Relaxed structures from a DFT study of an adlayer of acac on Rh(111)

They can include metastable forms and reference structures, such as a clean host or a free molecule. Learned potentials proposed many of the starting structures, and made any amorphous part.

A slab (C20H28O8Rh100), relaxed in rev-vdW-DF2 with the first 50 atoms held:
156
Lattice="13.4753 0 0 -6.7377 11.67 0 0 0 27.5" pbc="T T F"
Rh 0 1.556 6
Rh 2.695 1.556 6
Rh 5.39 1.556 6
Rh 8.085 1.556 6
Rh 10.78 1.556 6
Rh -1.347 3.89 6
Rh 1.348 3.89 6
Rh 4.043 3.89 6
Rh 6.738 3.89 6
Rh 9.433 3.89 6
Rh -2.695 6.224 6
Rh 0 6.224 6
Rh 2.695 6.224 6
Rh 5.39 6.224 6
Rh 8.085 6.224 6
Rh -4.043 8.558 6
Rh -1.347 8.558 6
Rh 1.348 8.558 6
Rh 4.043 8.558 6
Rh 6.738 8.558 6
Rh -5.39 10.892 6
Rh -2.695 10.892 6
Rh 0 10.892 6
Rh 2.695 10.892 6
Rh 5.39 10.892 6
Rh 1.348 0.778 8.2
Rh 4.043 0.778 8.2
Rh 6.738 0.778 8.2
Rh 9.433 0.778 8.2
Rh 12.128 0.778 8.2
Rh 0 3.112 8.2
Rh 2.695 3.112 8.2
Rh 5.39 3.112 8.2
Rh 8.085 3.112 8.2
Rh 10.78 3.112 8.2
Rh -1.347 5.446 8.2
Rh 1.348 5.446 8.2
Rh 4.043 5.446 8.2
Rh 6.738 5.446 8.2
Rh 9.433 5.446 8.2
Rh -2.695 7.78 8.2
Rh 0 7.78 8.2
Rh 2.695 7.78 8.2
Rh 5.39 7.78 8.2
Rh 8.085 7.78 8.2
Rh -4.043 10.114 8.2
Rh -1.347 10.114 8.2
Rh 1.348 10.114 8.2
Rh 4.043 10.114 8.2
Rh 6.738 10.114 8.2
Rh 10.781 0.002 10.345
Rh 1.338 2.341 10.334
Rh 9.425 2.328 10.347
Rh -0.003 4.674 10.347
Rh 6.748 7.012 10.348
Rh 1.352 11.663 10.345
Rh 4.028 2.339 10.359
Rh 6.72 2.31 10.402
Rh -1.361 2.362 10.408
Rh 2.699 4.701 10.375
Rh 5.395 4.678 10.366
Rh 8.098 4.675 10.404
Rh 10.759 4.662 10.373
Rh -4.036 7.018 10.449
Rh -1.343 6.997 10.358
Rh 1.37 7.017 10.389
Rh 4.054 7.015 10.351
Rh -2.683 9.339 10.406
Rh 0.001 9.324 10.364
Rh 2.698 9.333 10.414
Rh 8.078 9.346 10.396
Rh 5.387 9.358 10.388
Rh -4.051 11.667 10.358
Rh -1.372 11.657 10.374
Rh 6.731 11.663 10.385
Rh 0.023 1.604 12.488
Rh 6.704 3.844 12.508
Rh 1.368 3.884 12.503
Rh 4.04 3.897 12.503
Rh -2.737 6.164 12.547
Rh 0.037 6.197 12.537
Rh 6.742 8.592 12.509
Rh 0.027 10.894 12.489
Rh 2.681 10.866 12.527
Rh 5.381 1.531 12.591
Rh 8.068 1.547 12.598
Rh 10.824 1.542 12.582
Rh 2.682 1.597 12.565
Rh 9.399 3.839 12.595
Rh -1.34 3.913 12.588
Rh 2.725 6.22 12.619
Rh 5.439 6.171 12.58
Rh 8.072 6.227 12.608
Rh -4.016 8.563 12.572
Rh 1.336 8.555 12.587
Rh 4.022 8.556 12.599
Rh -2.619 10.841 12.576
Rh 5.395 10.923 12.614
Rh -1.326 8.501 12.673
Rh -5.404 10.933 12.678
O -1.798 5.288 14.248
O 4.441 0.574 14.306
C 5.423 7.45 14.334
O -3.602 9.695 14.346
C 9.756 0.922 14.395
C 3.195 1.096 14.535
C -0.736 6.154 14.486
H 6.077 8.348 14.474
C 2.039 0.184 14.623
C 8.754 1.987 14.648
O 9.116 3.267 14.553
O 7.498 6.265 14.58
O 3.14 6.705 14.59
C -1.227 7.556 14.635
O 0.915 8.66 14.594
O 5.167 11.529 14.593
H 2.632 11.555 14.569
C 11.207 0.998 14.653
C 6.175 6.219 14.66
C 4.006 7.709 14.673
C -4.7 10.409 14.675
C -0.371 8.68 14.863
H 1.17 0.634 15.113
H -2.237 7.638 15.06
H 3.912 3.03 15.156
H 0.562 4.609 15.239
H -0.648 2.258 15.288
H -0.569 10.782 15.287
H 6.751 2.223 15.444
H 6.03 4.219 15.406
C 3.197 2.266 15.495
H 11.212 2.985 15.535
C 0.244 5.628 15.509
H 7.834 8.653 15.48
C 11.782 2.05 15.567
H 2.202 2.727 15.569
H 4.536 5.199 15.643
C 5.632 5.216 15.641
H 1.132 6.27 15.57
H 4.406 9.604 15.645
C 7.689 1.704 15.683
H 2.695 9.054 15.727
C -5.601 9.733 15.678
C -0.819 9.813 15.743
H 6.869 10.178 15.679
H 7.484 0.63 15.764
C 3.744 8.735 15.751
H -1.897 9.787 15.935
H 3.508 1.917 16.497
H -0.257 5.588 16.496
H 11.777 1.647 16.598
H 6 5.49 16.646
H 8.052 2.071 16.66
H 3.941 8.256 16.729
H -0.268 9.731 16.697
H -5.162 9.87 16.683

A slab (C20H28O8Rh100), relaxed in rev-vdW-DF2 with the first 50 atoms held:
156
Lattice="13.4753 0 0 -6.7377 11.67 0 0 0 27.5" pbc="T T F"
Rh 0 1.556 6
Rh 2.695 1.556 6
Rh 5.39 1.556 6
Rh 8.085 1.556 6
Rh 10.78 1.556 6
Rh -1.347 3.89 6
Rh 1.348 3.89 6
Rh 4.043 3.89 6
Rh 6.738 3.89 6
Rh 9.433 3.89 6
Rh -2.695 6.224 6
Rh 0 6.224 6
Rh 2.695 6.224 6
Rh 5.39 6.224 6
Rh 8.085 6.224 6
Rh -4.043 8.558 6
Rh -1.347 8.558 6
Rh 1.348 8.558 6
Rh 4.043 8.558 6
Rh 6.738 8.558 6
Rh -5.39 10.892 6
Rh -2.695 10.892 6
Rh 0 10.892 6
Rh 2.695 10.892 6
Rh 5.39 10.892 6
Rh 1.348 0.778 8.2
Rh 4.043 0.778 8.2
Rh 6.738 0.778 8.2
Rh 9.433 0.778 8.2
Rh 12.128 0.778 8.2
Rh 0 3.112 8.2
Rh 2.695 3.112 8.2
Rh 5.39 3.112 8.2
Rh 8.085 3.112 8.2
Rh 10.78 3.112 8.2
Rh -1.347 5.446 8.2
Rh 1.348 5.446 8.2
Rh 4.043 5.446 8.2
Rh 6.738 5.446 8.2
Rh 9.433 5.446 8.2
Rh -2.695 7.78 8.2
Rh 0 7.78 8.2
Rh 2.695 7.78 8.2
Rh 5.39 7.78 8.2
Rh 8.085 7.78 8.2
Rh -4.043 10.114 8.2
Rh -1.347 10.114 8.2
Rh 1.348 10.114 8.2
Rh 4.043 10.114 8.2
Rh 6.738 10.114 8.2
Rh 9.422 2.328 10.349
Rh 5.398 4.661 10.346
Rh 6.74 7.005 10.329
Rh 2.691 0 10.354
Rh 13.461 0.002 10.372
Rh 1.353 2.332 10.36
Rh 4.03 2.329 10.373
Rh 6.725 2.306 10.41
Rh 12.112 2.358 10.414
Rh -0.003 4.67 10.352
Rh 2.698 4.683 10.368
Rh 8.095 4.673 10.407
Rh 10.76 4.661 10.368
Rh -4.03 7.022 10.426
Rh -1.337 6.993 10.359
Rh 1.366 7.013 10.395
Rh 4.046 7.011 10.369
Rh -5.382 9.349 10.371
Rh -2.671 9.328 10.368
Rh 0.009 9.325 10.368
Rh 2.701 9.329 10.416
Rh 5.398 9.354 10.417
Rh -1.367 11.666 10.387
Rh 1.352 11.662 10.35
Rh 4.042 11.666 10.351
Rh 0.016 1.601 12.495
Rh 1.356 3.883 12.506
Rh 4.043 3.899 12.502
Rh 6.704 3.877 12.509
Rh -2.751 6.178 12.535
Rh -3.988 8.584 12.55
Rh 6.766 8.567 12.502
Rh -2.643 10.846 12.516
Rh 0.013 10.898 12.496
Rh 2.675 10.854 12.522
Rh 5.37 1.521 12.614
Rh 10.817 1.539 12.588
Rh 8.064 1.56 12.614
Rh -1.358 3.917 12.587
Rh 9.383 3.862 12.586
Rh 0.027 6.19 12.564
Rh 2.717 6.211 12.626
Rh 5.377 6.178 12.558
Rh 8.039 6.244 12.582
Rh 1.357 8.543 12.584
Rh 4.098 8.54 12.648
Rh -5.402 10.914 12.588
Rh 5.398 10.919 12.621
Rh 2.673 1.574 12.668
Rh -1.317 8.508 12.685
O -1.882 5.319 14.236
O 7.125 7.421 14.234
O -3.504 10.116 14.291
C 9.687 0.956 14.404
C -0.802 6.155 14.501
C 5.881 6.852 14.467
C 2.299 0.688 14.645
C 11.146 0.97 14.647
O 4.729 1.091 14.553
O 9.16 3.325 14.553
C -1.246 7.577 14.642
C 4.803 7.913 14.599
O 0.941 8.602 14.591
C -4.591 10.89 14.576
O 5.043 11.464 14.602
H 2.526 11.608 14.588
C 3.482 1.529 14.714
C 8.737 2.065 14.662
O 2.911 6.461 14.752
C -0.353 8.682 14.835
H 3.996 3.602 14.995
H 1.415 1.152 15.096
H -2.249 7.696 15.076
H 5.193 8.832 15.066
C 3.561 7.45 15.198
H -0.497 10.807 15.166
H -0.655 2.152 15.288
H 0.341 4.537 15.332
H 6.746 5.038 15.258
H 7.828 9.209 15.411
H 6.799 2.506 15.508
C 3.365 2.832 15.475
H 11.24 2.958 15.524
H 2.334 3.208 15.521
C 5.976 5.776 15.531
C 11.765 1.996 15.564
C 0.08 5.577 15.581
C -5.509 10.279 15.611
H 6.988 10.781 15.62
H 7.313 0.818 15.729
C 7.662 1.856 15.701
H 5.018 5.265 15.679
H 1.004 6.152 15.69
C -0.765 9.864 15.669
H -1.843 9.882 15.866
H 3.047 9.203 16.294
H 3.747 2.68 16.501
H -0.481 5.578 16.535
H 6.281 6.248 16.485
C 3.112 8.117 16.466
H 11.737 1.6 16.596
H -0.207 9.816 16.621
H -5.038 10.393 16.606
H 8.086 2.116 16.688
H 2.14 7.74 16.8
H 3.873 7.956 17.248

A slab (C25H35O10Rh100), relaxed in rev-vdW-DF2 with the first 50 atoms held:
170
Lattice="13.4753 0 0 -6.7377 11.67 0 0 0 27.5" pbc="T T F"
Rh 0 1.556 6
Rh 2.695 1.556 6
Rh 5.39 1.556 6
Rh 8.085 1.556 6
Rh 10.78 1.556 6
Rh -1.347 3.89 6
Rh 1.348 3.89 6
Rh 4.043 3.89 6
Rh 6.738 3.89 6
Rh 9.433 3.89 6
Rh -2.695 6.224 6
Rh 0 6.224 6
Rh 2.695 6.224 6
Rh 5.39 6.224 6
Rh 8.085 6.224 6
Rh -4.043 8.558 6
Rh -1.347 8.558 6
Rh 1.348 8.558 6
Rh 4.043 8.558 6
Rh 6.738 8.558 6
Rh -5.39 10.892 6
Rh -2.695 10.892 6
Rh 0 10.892 6
Rh 2.695 10.892 6
Rh 5.39 10.892 6
Rh 1.348 0.778 8.2
Rh 4.043 0.778 8.2
Rh 6.738 0.778 8.2
Rh 9.433 0.778 8.2
Rh 12.128 0.778 8.2
Rh 0 3.112 8.2
Rh 2.695 3.112 8.2
Rh 5.39 3.112 8.2
Rh 8.085 3.112 8.2
Rh 10.78 3.112 8.2
Rh -1.347 5.446 8.2
Rh 1.348 5.446 8.2
Rh 4.043 5.446 8.2
Rh 6.738 5.446 8.2
Rh 9.433 5.446 8.2
Rh -2.695 7.78 8.2
Rh 0 7.78 8.2
Rh 2.695 7.78 8.2
Rh 5.39 7.78 8.2
Rh 8.085 7.78 8.2
Rh -4.043 10.114 8.2
Rh -1.347 10.114 8.2
Rh 1.348 10.114 8.2
Rh 4.043 10.114 8.2
Rh 6.738 10.114 8.2
Rh 9.43 2.338 10.333
Rh 2.689 4.666 10.348
Rh -0.008 0.023 10.394
Rh 2.687 0.003 10.366
Rh 5.378 0 10.394
Rh -1.349 2.349 10.367
Rh 1.335 2.337 10.393
Rh 4.031 2.321 10.367
Rh 6.714 2.33 10.389
Rh -2.677 4.675 10.386
Rh 0 4.663 10.366
Rh 5.397 4.663 10.356
Rh 8.078 4.671 10.368
Rh -1.351 7.003 10.353
Rh 1.345 7.019 10.366
Rh 4.052 7.017 10.357
Rh 6.757 7.003 10.376
Rh 9.433 6.997 10.357
Rh -2.7 9.349 10.356
Rh 0.008 9.345 10.368
Rh 2.703 9.333 10.414
Rh 5.391 9.341 10.392
Rh 8.062 9.332 10.379
Rh 1.341 11.662 10.367
Rh 4.037 11.657 10.373
Rh 8.084 1.577 12.486
Rh 10.743 1.555 12.481
Rh 4.043 3.914 12.482
Rh 9.437 3.853 12.481
Rh 0.007 6.245 12.502
Rh 2.699 6.228 12.486
Rh 5.381 6.199 12.474
Rh -4.047 8.569 12.487
Rh -1.357 8.55 12.496
Rh -5.404 10.884 12.513
Rh -0.001 1.585 12.575
Rh 2.687 1.552 12.584
Rh 5.386 1.557 12.584
Rh 1.394 3.918 12.558
Rh 6.729 3.891 12.615
Rh 8.096 6.217 12.619
Rh -2.665 6.253 12.561
Rh 1.354 8.537 12.588
Rh 6.746 8.529 12.612
Rh -2.702 10.861 12.569
Rh -0.009 10.887 12.587
Rh 2.677 10.908 12.574
Rh 5.405 10.909 12.571
Rh -1.355 3.902 12.732
Rh 4.061 8.554 12.733
H 9.221 4.66 14.227
O -0.25 1.998 14.586
O 1.477 4.293 14.643
C 8.561 5.519 14.626
O -2.883 6.682 14.64
O 6.295 8.122 14.636
C 2.751 1.442 14.739
O 5.139 1.717 14.695
C -1.197 2.913 14.7
C 4.99 7.897 14.713
O 1.026 8.622 14.717
O -3.104 10.866 14.657
O 5.323 11.006 14.659
O 2.422 11.319 14.684
O 6.759 4.032 14.751
C -0.902 4.351 14.792
C 4.037 8.995 14.8
C 0.062 10.841 14.752
H 5.065 5.719 14.93
C -4.088 11.66 14.882
H 10.639 1.516 14.972
C 0.071 9.407 15.03
H 1.87 1.959 15.128
C 4.007 2.059 15.136
C 9.41 6.57 15.114
H -0.843 11.315 15.138
C 1.259 11.599 15.098
C 0.426 4.776 15.164
H -1.699 4.946 15.242
H 3.464 6.445 15.239
C 7.496 4.865 15.349
H 3.079 8.726 15.251
H -5.562 10.123 15.286
C 4.607 10.234 15.324
C 11.036 2.441 15.424
H 10.248 3.205 15.442
C 4.547 6.595 15.351
H 0.613 0.13 15.606
C -5.268 11.119 15.648
H 7.199 1.823 15.683
H -1.284 7.856 15.672
H 0.925 6.709 15.904
C -0.998 8.878 15.945
H -1.883 9.525 15.934
H 3.222 3.863 15.951
H -3.937 8.509 15.971
C 7.838 1.032 16.111
H 7.92 7.753 16.123
C 3.944 3.082 16.236
C 9.001 7.57 16.157
C 0.617 5.729 16.31
H 8.813 1.445 16.392
H 4.932 3.518 16.402
H 4.783 6.649 16.433
H 11.328 2.2 16.465
H -4.943 11.016 16.704
C 7.337 4.999 16.84
C 4.468 10.489 16.799
H -0.298 5.864 16.9
H 7.314 0.652 17.003
H 1.43 5.36 16.955
H -0.578 8.867 16.969
H 4.769 11.514 17.044
H 6.875 5.964 17.096
H 3.437 10.3 17.13
H 3.566 2.611 17.16
H 6.704 4.191 17.225
H 9.283 7.205 17.16
H 8.317 4.963 17.339
H 5.126 9.784 17.338

A slab (C25H35O10Rh100), relaxed in rev-vdW-DF2 with the first 50 atoms held:
170
Lattice="13.4753 0 0 -6.7377 11.67 0 0 0 27.5" pbc="T T F"
Rh 0 1.556 6
Rh 2.695 1.556 6
Rh 5.39 1.556 6
Rh 8.085 1.556 6
Rh 10.78 1.556 6
Rh -1.347 3.89 6
Rh 1.348 3.89 6
Rh 4.043 3.89 6
Rh 6.738 3.89 6
Rh 9.433 3.89 6
Rh -2.695 6.224 6
Rh 0 6.224 6
Rh 2.695 6.224 6
Rh 5.39 6.224 6
Rh 8.085 6.224 6
Rh -4.043 8.558 6
Rh -1.347 8.558 6
Rh 1.348 8.558 6
Rh 4.043 8.558 6
Rh 6.738 8.558 6
Rh -5.39 10.892 6
Rh -2.695 10.892 6
Rh 0 10.892 6
Rh 2.695 10.892 6
Rh 5.39 10.892 6
Rh 1.348 0.778 8.2
Rh 4.043 0.778 8.2
Rh 6.738 0.778 8.2
Rh 9.433 0.778 8.2
Rh 12.128 0.778 8.2
Rh 0 3.112 8.2
Rh 2.695 3.112 8.2
Rh 5.39 3.112 8.2
Rh 8.085 3.112 8.2
Rh 10.78 3.112 8.2
Rh -1.347 5.446 8.2
Rh 1.348 5.446 8.2
Rh 4.043 5.446 8.2
Rh 6.738 5.446 8.2
Rh 9.433 5.446 8.2
Rh -2.695 7.78 8.2
Rh 0 7.78 8.2
Rh 2.695 7.78 8.2
Rh 5.39 7.78 8.2
Rh 8.085 7.78 8.2
Rh -4.043 10.114 8.2
Rh -1.347 10.114 8.2
Rh 1.348 10.114 8.2
Rh 4.043 10.114 8.2
Rh 6.738 10.114 8.2
Rh 6.735 2.334 10.331
Rh -5.396 9.347 10.344
Rh 0.002 0.008 10.37
Rh 2.687 0.001 10.392
Rh 10.779 0.014 10.361
Rh 1.336 2.326 10.366
Rh 4.019 2.323 10.386
Rh 9.44 2.346 10.374
Rh 12.128 2.329 10.416
Rh -0.021 4.656 10.367
Rh 2.695 4.667 10.377
Rh 5.384 4.661 10.368
Rh 8.101 4.678 10.391
Rh 10.769 4.664 10.368
Rh -1.35 7.02 10.362
Rh 1.352 7.004 10.364
Rh 4.043 6.992 10.403
Rh 6.725 6.994 10.353
Rh 9.418 6.999 10.355
Rh -2.69 9.347 10.368
Rh -0.001 9.34 10.396
Rh 2.691 9.325 10.373
Rh 5.372 9.332 10.366
Rh -1.352 11.664 10.366
Rh 1.338 11.664 10.361
Rh 5.406 1.566 12.499
Rh 8.072 1.556 12.492
Rh 6.757 3.842 12.483
Rh 1.331 3.911 12.488
Rh -0.028 6.217 12.491
Rh -2.699 6.262 12.494
Rh -4.058 8.55 12.474
Rh 6.726 8.567 12.481
Rh 2.702 10.906 12.499
Rh 5.37 10.883 12.5
Rh 2.693 1.532 12.555
Rh 10.763 1.53 12.598
Rh -1.348 3.89 12.567
Rh 4.042 3.868 12.581
Rh 2.684 6.208 12.563
Rh 5.379 6.201 12.596
Rh 8.074 6.264 12.588
Rh -1.349 8.549 12.59
Rh 1.355 8.557 12.598
Rh 4.064 8.553 12.582
Rh -5.393 10.843 12.565
Rh -2.686 10.888 12.596
Rh 0.026 10.902 12.57
Rh 0.005 1.56 12.698
Rh 9.425 3.928 12.726
H 6.377 4.696 14.193
O 2.306 1.5 14.577
O -1.789 3.896 14.579
O 10.385 1.423 14.734
O 3.999 3.979 14.669
C 10.471 4.389 14.71
C 5.746 5.524 14.68
O 2.28 6.143 14.652
O 7.737 6.747 14.656
O 3.873 8.534 14.726
O -1.648 8.62 14.725
O -5.72 10.609 14.66
O -0.174 11.156 14.678
C -0.082 1.06 14.782
C 1.088 1.938 14.767
C 9.281 3.525 14.804
C 1.452 8.382 14.765
C -2.565 10.841 14.769
C -1.347 11.634 14.887
H -2.41 6.465 14.953
C 1.389 6.963 15.041
C 2.728 9.053 14.967
H 1.622 4.008 15.108
C -2.512 9.442 15.15
H -3.444 11.365 15.148
H 12.512 1.526 15.223
C 6.625 6.508 15.234
H 0.607 8.95 15.157
C 6.858 11.349 15.16
H 6.074 1.978 15.253
C 9.544 2.185 15.279
H 8.427 4.015 15.283
C 4.624 4.868 15.311
C -3.047 5.706 15.44
H 3.459 11.025 15.427
H 4.303 1.744 15.502
C 0.987 3.221 15.543
H -0.259 5.664 15.5
C 5.294 1.286 15.608
H -0.047 3.561 15.638
H 9.418 6.101 15.551
H -4.347 8.478 15.633
H 1.698 10.794 15.696
C 2.685 10.325 15.757
C 0.336 6.451 15.987
H 5.468 9.952 15.971
C -3.504 8.95 16.17
H 8.003 1.159 16.343
H -0.33 7.251 16.325
C 6.081 10.797 16.322
H -2.61 5.521 16.442
H 5.327 7.717 16.438
C 6.342 7.3 16.477
C 8.902 1.753 16.572
H 1.394 3.002 16.551
H 7.071 8.114 16.553
H 5.475 1.081 16.683
C 4.196 5.078 16.737
H -3.035 8.183 16.801
H -3.903 9.768 16.782
H 2.883 10.058 16.815
H 5.432 11.553 16.78
H 0.843 5.986 16.851
H 3.85 6.112 16.882
H 3.375 4.389 16.964
H 9.59 1.115 17.142
H 6.788 10.413 17.075
H 8.6 2.617 17.177
H 5.031 4.901 17.432
H 6.423 6.663 17.371

A slab (C25H35O10Rh100), relaxed in rev-vdW-DF2 with the first 50 atoms held:
170
Lattice="13.4753 0 0 -6.7377 11.67 0 0 0 27.5" pbc="T T F"
Rh 0 1.556 6
Rh 2.695 1.556 6
Rh 5.39 1.556 6
Rh 8.085 1.556 6
Rh 10.78 1.556 6
Rh -1.347 3.89 6
Rh 1.348 3.89 6
Rh 4.043 3.89 6
Rh 6.738 3.89 6
Rh 9.433 3.89 6
Rh -2.695 6.224 6
Rh 0 6.224 6
Rh 2.695 6.224 6
Rh 5.39 6.224 6
Rh 8.085 6.224 6
Rh -4.043 8.558 6
Rh -1.347 8.558 6
Rh 1.348 8.558 6
Rh 4.043 8.558 6
Rh 6.738 8.558 6
Rh -5.39 10.892 6
Rh -2.695 10.892 6
Rh 0 10.892 6
Rh 2.695 10.892 6
Rh 5.39 10.892 6
Rh 1.348 0.778 8.2
Rh 4.043 0.778 8.2
Rh 6.738 0.778 8.2
Rh 9.433 0.778 8.2
Rh 12.128 0.778 8.2
Rh 0 3.112 8.2
Rh 2.695 3.112 8.2
Rh 5.39 3.112 8.2
Rh 8.085 3.112 8.2
Rh 10.78 3.112 8.2
Rh -1.347 5.446 8.2
Rh 1.348 5.446 8.2
Rh 4.043 5.446 8.2
Rh 6.738 5.446 8.2
Rh 9.433 5.446 8.2
Rh -2.695 7.78 8.2
Rh 0 7.78 8.2
Rh 2.695 7.78 8.2
Rh 5.39 7.78 8.2
Rh 8.085 7.78 8.2
Rh -4.043 10.114 8.2
Rh -1.347 10.114 8.2
Rh 1.348 10.114 8.2
Rh 4.043 10.114 8.2
Rh 6.738 10.114 8.2
Rh 6.733 2.341 10.333
Rh 0 0.014 10.366
Rh 2.686 0.005 10.391
Rh 10.774 0.021 10.369
Rh 1.342 2.332 10.37
Rh 4.02 2.335 10.379
Rh 9.432 2.345 10.365
Rh 12.116 2.338 10.404
Rh -0.007 4.661 10.361
Rh 2.703 4.682 10.393
Rh 5.383 4.675 10.366
Rh 8.102 4.673 10.385
Rh 10.777 4.661 10.372
Rh -1.351 7.015 10.363
Rh 1.359 7.01 10.374
Rh 4.055 7.006 10.406
Rh 6.738 6.996 10.359
Rh 9.427 7.001 10.354
Rh -2.69 9.344 10.364
Rh -0.001 9.337 10.398
Rh 2.694 9.33 10.367
Rh 5.381 9.339 10.353
Rh -5.389 9.352 10.354
Rh -1.357 11.662 10.369
Rh 1.334 11.657 10.362
Rh 8.052 1.534 12.485
Rh 5.393 1.57 12.482
Rh 1.343 3.917 12.499
Rh 6.74 3.853 12.479
Rh -2.694 6.241 12.495
Rh -0.015 6.214 12.493
Rh -4.054 8.551 12.498
Rh 6.744 8.576 12.482
Rh 2.69 10.906 12.515
Rh 5.372 10.893 12.49
Rh 2.699 1.549 12.567
Rh 0 1.563 12.6
Rh 10.775 1.55 12.582
Rh -1.323 3.915 12.588
Rh 4.043 3.88 12.598
Rh 2.712 6.232 12.572
Rh 5.41 6.223 12.625
Rh 8.117 6.249 12.567
Rh -1.348 8.537 12.576
Rh 1.349 8.552 12.606
Rh 4.084 8.579 12.572
Rh -5.401 10.87 12.575
Rh -2.7 10.882 12.586
Rh -0.002 10.899 12.591
Rh 9.415 3.874 12.721
H 6.507 4.613 14.251
O 10.473 1.895 14.608
C 5.848 5.475 14.626
O 2.466 1.65 14.668
C 9.495 2.783 14.685
O 4.07 3.969 14.708
O -1.351 4.22 14.712
O 2.634 6.489 14.681
O 7.88 6.639 14.655
O -1.665 8.574 14.692
O 3.985 9.055 14.653
O -5.796 10.828 14.677
C -2.636 10.781 14.746
O -0.263 11.192 14.729
C 0.072 1.404 14.754
C 9.75 4.228 14.787
C 1.614 8.688 14.758
H 7.856 1.362 14.891
C 1.332 2.1 15.023
C 1.639 7.253 14.95
C -2.626 9.346 15.013
C 2.816 9.476 14.964
C 6.686 6.535 15.105
H 0.71 9.159 15.148
H -3.534 11.264 15.136
C -1.427 11.511 15.111
C -6.629 11.664 15.134
H -0.794 1.923 15.169
H 8.935 4.793 15.242
C -2.417 4.597 15.267
C 4.744 4.843 15.317
H 0.198 5.699 15.296
C 8.238 2.285 15.362
H 7.442 3.039 15.373
H 3.296 11.531 15.457
H 4.599 1.789 15.633
H 1.905 4.096 15.578
C 0.521 6.646 15.745
H -3.952 7.775 15.669
H -0.328 7.327 15.841
C 2.705 10.69 15.847
H 6.72 8.511 15.865
C -3.679 8.802 15.938
H -4.577 9.43 15.931
C 1.324 3.257 15.985
H 5.408 10.32 15.965
H 1.66 10.998 15.956
C 5.149 0.959 16.109
C 6.263 7.548 16.127
H 0.308 3.575 16.232
H 5.175 7.664 16.165
C 5.98 11.207 16.274
H 8.507 2.025 16.406
H -2.28 6.422 16.356
H 6.123 1.307 16.467
H 12.033 0.324 16.61
C -2.332 5.343 16.572
C 4.447 5.052 16.775
H 0.925 6.418 16.75
H 3.103 10.421 16.844
H 1.838 2.914 16.901
H 3.818 5.949 16.89
H 4.532 0.62 16.958
H -3.254 8.806 16.961
H -1.421 5.064 17.118
H 6.64 7.251 17.122
H 6.639 10.914 17.11
H 3.89 4.189 17.159
H 10.257 5.163 17.194
H 5.365 5.198 17.361
